Relaxed structures: Au5Sn with Pd on 8 of 20 Au sites and Bi on 2 of 4 Sn sites

The cell and atoms relaxed within their starting symmetry. The learned potential PET-MAD chose the sites of any additives.

The crystal (Au12Bi2Pd8Sn2), relaxed in r2SCAN:
24
Lattice="7.5067 0.0623 -0.1555 0.7869 7.4556 -0.1668 3.26 2.944 7.4644" pbc="T T T"
Au 3.088 5.05 -0.166
Sn 4.712 7.484 -0.204
Bi 7.904 3.816 -0.109
Pd 2.613 2.223 1.08
Au 5.199 3.619 1.059
Pd 6.783 6.124 1.078
Au 1.835 7.355 1.056
Pd 5.703 8.442 2.189
Au 4.12 6.053 2.311
Au 7.471 2.294 2.389
Pd 1.567 4.782 2.451
Bi 3.627 3.13 3.548
Au 6.399 4.655 3.527
Sn 7.842 7.187 3.464
Pd 2.883 8.212 3.603
Au 5.187 7.021 4.736
Au 8.497 3.241 4.84
Au 10.015 5.769 4.797
Pd 6.717 9.424 4.77
Pd 8.914 8.144 5.975
Au 4.832 4.298 6.064
Au 7.396 5.648 6.072
Au 4.012 9.306 6.092
Pd 9.642 4.232 7.284
